Relaxed structures: Pm-3m Ba3SnO(111) on P-6m2 WN(0001)

1 cell of Ba3SnO(111) on 7 of WN(0001), with [01-1] along [5-4-10]; the film is strained by −2.1% and −2.1% in the plane and +1.4% along its normal. The learned potential PET-MAD placed the film on the substrate, for up to three pairs of terminations. DFT then relaxed up to 6 Å on each side of the interface, with the rest of the substrate held and the rest of the film rigid, and the same atoms of each slab alone.

The interface (12 Ba, 28 N, 4 O, 4 Sn and 28 W atoms), relaxed in r2SCAN+rVV10:
76
Lattice="-1.4224 7.3912 0 -5.6898 -4.9275 0 0 0 35.84" pbc="T T F"
W -5.683 -4.921 6.765
W -4.261 -2.457 6.765
W -5.683 0.006 6.765
W -2.838 0.006 6.765
W -4.261 2.47 6.765
W -1.416 2.47 6.765
W -2.838 4.934 6.765
N -5.682 -3.28 8.192
N -4.26 -0.817 8.192
N -1.415 -0.817 8.192
N -5.682 1.647 8.192
N -2.837 1.647 8.192
N -4.26 4.111 8.192
N -1.415 4.111 8.192
W -4.258 -2.459 9.568
W -5.681 0.005 9.568
W -2.836 0.005 9.568
W -7.103 2.469 9.568
W -4.258 2.469 9.568
W -1.414 2.469 9.568
W -2.836 4.932 9.568
N -5.686 -3.283 11.017
N -4.264 -0.82 11.017
N -1.419 -0.82 11.017
N -5.686 1.644 11.017
N -2.841 1.644 11.017
N -4.264 4.108 11.017
N -1.419 4.108 11.017
W -5.682 -4.921 12.433
W -4.256 -2.462 12.447
W -5.685 0.008 12.436
W -2.842 0.006 12.432
W -4.26 2.479 12.447
W -1.419 2.475 12.432
W -2.848 4.934 12.446
N -5.685 -3.278 13.858
N -4.27 -0.814 13.859
N -1.425 -0.811 13.86
N -5.68 1.649 13.86
N -2.84 1.658 13.859
N -4.264 4.117 13.906
N -1.42 4.124 13.861
W -5.686 -4.921 15.284
W -4.266 -2.459 15.322
W -5.686 0.012 15.302
W -2.845 0.014 15.284
W -4.256 2.477 15.323
W -1.414 2.478 15.284
W -2.846 4.945 15.323
N -5.688 -3.309 16.506
N -4.279 -0.825 16.513
N -1.448 -0.79 16.508
N -5.666 1.646 16.513
N -2.81 1.669 16.508
N -1.422 4.138 16.515
N -4.264 4.117 16.591
Ba -3.58 0.482 18.642
Ba -0.635 2.863 18.645
Ba -1.461 6.5 18.639
Sn -4.266 4.115 18.835
O -1.414 0.815 20.198
Ba -4.963 -3.733 21.818
Ba -2.144 -1.225 21.815
Ba -2.803 2.463 21.83
Sn -5.676 -0.008 21.882
O -4.254 4.102 23.361
Sn -1.408 0.819 24.863
Ba -4.263 -1.635 25.006
Ba -4.966 2.037 25.011
Ba -2.112 4.52 25.003
O -5.679 -0.006 26.485
Sn -4.256 4.101 27.92
Ba -3.582 0.397 28.362
Ba -0.694 2.9 28.353
Ba -1.391 6.547 28.364
O -1.419 0.816 29.058

The strained slab of Pm-3m Ba3SnO(111) alone (12 Ba, 4 O and 4 Sn atoms), relaxed in r2SCAN+rVV10:
20
Lattice="-1.4224 7.3912 0 -5.6898 -4.9275 0 0 0 24" pbc="T T F"
Ba -3.518 0.401 6.792
Ba -0.698 2.84 6.792
Ba -1.418 6.568 6.795
Sn -4.252 4.083 6.872
O -1.406 0.804 8.133
Sn -5.672 -0.015 9.642
Ba -4.948 -3.712 9.985
Ba -2.123 -1.264 9.981
Ba -2.837 2.456 9.986
O -4.25 4.089 11.491
Sn -1.404 0.806 12.993
Ba -4.26 -1.648 13.136
Ba -4.962 2.024 13.141
Ba -2.108 4.507 13.133
O -5.676 -0.019 14.615
Sn -4.252 4.088 16.05
Ba -3.578 0.384 16.492
Ba -0.691 2.887 16.483
Ba -1.388 6.534 16.494
O -1.416 0.802 17.188

The interface (12 Ba, 28 N, 4 O, 4 Sn and 28 W atoms), relaxed in r2SCAN+rVV10:
76
Lattice="-1.4224 7.3912 0 -5.6898 -4.9275 0 0 0 38.4" pbc="T T F"
N -5.683 -3.28 7.664
N -4.261 -0.816 7.664
N -1.416 -0.817 7.664
N -5.683 1.647 7.664
N -2.838 1.647 7.664
N -4.261 4.111 7.664
N -1.416 4.111 7.664
W -5.684 -4.923 8.793
W -4.262 -2.46 8.793
W -5.684 0.004 8.793
W -2.84 0.004 8.793
W -4.262 2.468 8.793
W -1.417 2.468 8.793
W -2.84 4.932 8.793
N -5.687 -3.283 10.331
N -4.265 -0.819 10.331
N -1.42 -0.819 10.331
N -5.687 1.645 10.331
N -2.842 1.645 10.331
N -4.265 4.109 10.331
N -1.42 4.109 10.331
W -5.688 -4.925 11.701
W -4.266 -2.461 11.701
W -5.688 0.002 11.701
W -2.843 0.002 11.701
W -4.266 2.466 11.701
W -1.421 2.466 11.701
W -2.844 4.93 11.701
N -5.69 -3.284 13.121
N -4.265 -0.813 13.127
N -5.684 1.638 13.128
N -2.852 1.64 13.127
N -1.427 4.118 13.148
N -1.43 -0.832 13.15
N -4.254 4.103 13.151
W -4.287 -2.482 14.575
W -5.689 -0.006 14.575
W -2.838 0.003 14.573
W -0.006 0.028 14.575
W -4.271 2.467 14.576
W -1.393 2.457 14.575
W -2.846 4.928 14.616
N -4.259 -0.865 15.944
N -5.734 1.661 15.945
N -2.807 1.67 15.942
N -5.689 -3.282 16.004
N -1.382 -0.791 15.996
N -4.312 4.129 15.998
N -1.42 4.06 15.993
W -5.667 0.004 17.33
W -2.859 0.019 17.332
W -4.276 2.442 17.33
W -2.845 4.928 17.403
W -4.259 -2.446 17.521
W -7.1 2.448 17.521
W -1.441 2.459 17.518
Sn -5.69 -3.287 19.902
Ba -2.581 -0.635 20.417
Ba -6.359 0.089 20.418
Ba -3.85 2.997 20.418
O -4.26 0.812 21.927
Sn -2.836 4.919 23.441
Ba -4.885 -1.251 23.586
Ba -2.155 1.296 23.586
Ba -5.72 2.376 23.602
O -5.68 -3.295 25.087
Sn -4.257 0.813 26.589
Ba -3.538 -2.877 26.729
Ba -0.703 -0.433 26.737
Ba -1.422 3.286 26.732
O -2.838 4.916 28.211
Sn -5.682 -3.296 29.646
Ba -2.817 -0.85 30.09
Ba -6.431 0.391 30.087
Ba -3.543 2.894 30.079
O -4.268 0.81 30.784

The interface (12 Ba, 28 N, 4 O, 4 Sn and 28 W atoms), relaxed in r2SCAN+rVV10:
76
Lattice="-1.4224 7.3912 0 -5.6898 -4.9275 0 0 0 35.84" pbc="T T F"
N -5.683 -3.28 6.792
N -4.261 -0.816 6.792
N -1.416 -0.817 6.792
N -5.683 1.647 6.792
N -2.838 1.647 6.792
N -4.261 4.111 6.792
N -1.416 4.111 6.792
W -5.684 -4.923 7.922
W -4.262 -2.46 7.922
W -5.684 0.004 7.922
W -2.84 0.004 7.922
W -4.262 2.468 7.922
W -1.417 2.468 7.922
W -2.84 4.932 7.922
N -5.687 -3.283 9.459
N -4.265 -0.819 9.459
N -1.42 -0.819 9.459
N -5.687 1.645 9.459
N -2.842 1.645 9.459
N -4.265 4.109 9.459
N -1.42 4.109 9.459
W -5.688 -4.925 10.83
W -4.266 -2.461 10.83
W -5.688 0.002 10.83
W -2.843 0.002 10.83
W -4.266 2.466 10.83
W -1.421 2.466 10.83
W -2.844 4.93 10.83
N -5.681 -3.273 12.263
N -4.265 -0.827 12.26
N -1.428 -0.818 12.259
N -5.688 1.643 12.258
N -2.84 1.629 12.265
N -4.261 4.112 12.26
N -1.434 4.107 12.26
W -4.295 -2.469 13.716
W -5.715 0.015 13.697
W -2.835 0.028 13.722
W -4.264 2.438 13.697
W -7.087 2.481 13.695
W -1.422 2.469 13.747
W -2.82 4.909 13.715
N -4.316 -0.78 15.056
N -1.362 -0.801 15.056
N -5.689 1.645 15.106
N -4.275 4.051 15.056
N -5.758 -3.301 15.161
N -2.83 1.71 15.155
N -1.373 4.064 15.16
W -4.272 -2.427 16.438
W -2.813 -0.011 16.441
W -2.874 4.909 16.441
W -5.64 0.017 16.605
W -4.303 2.507 16.6
W -1.435 7.343 16.601
W -1.424 2.463 16.814
O -1.427 2.465 18.712
Sn -5.682 1.645 19.032
Ba -4.831 -2.412 19.516
Ba -2.508 0.459 19.541
Ba -2.595 4.422 19.536
O -2.87 -1.672 21.383
Ba -4.407 -0.141 22.748
Ba -4.905 3.579 22.678
Ba -2.251 6.238 22.826
Sn -1.454 2.432 22.866
O -5.703 1.624 24.393
Ba -5.7 -4.13 25.927
Ba -6.408 -0.417 25.929
Ba -3.576 2.033 25.921
Sn -2.857 -1.661 26.156
O -1.433 2.441 27.774
Sn -5.699 1.623 29.007
Ba -4.986 -2.078 29.072
Ba -2.146 0.395 29.084
Ba -2.853 4.086 29.072

The strained slab of Pm-3m Ba3SnO(111) alone (12 Ba, 4 O and 4 Sn atoms), relaxed in r2SCAN+rVV10:
20
Lattice="-1.4224 7.3912 0 -5.6898 -4.9275 0 0 0 24" pbc="T T F"
O -1.707 2.665 6.803
Ba -3.19 4.333 6.989
Ba -2.328 0.558 7.665
Ba -5.275 -1.907 7.81
Sn -5.814 1.698 7.923
O -2.906 -1.642 9.319
Ba -4.932 3.614 10.718
Ba -2.127 6.054 10.714
Ba -4.217 -0.08 10.964
Sn -1.397 2.378 11.11
O -5.706 1.612 12.516
Ba -3.579 2.021 14.044
Ba -5.703 -4.142 14.05
Ba -6.412 -0.429 14.052
Sn -2.861 -1.673 14.279
O -1.437 2.429 15.897
Sn -5.702 1.611 17.13
Ba -4.989 -2.09 17.195
Ba -2.149 0.383 17.207
Ba -2.856 4.074 17.195
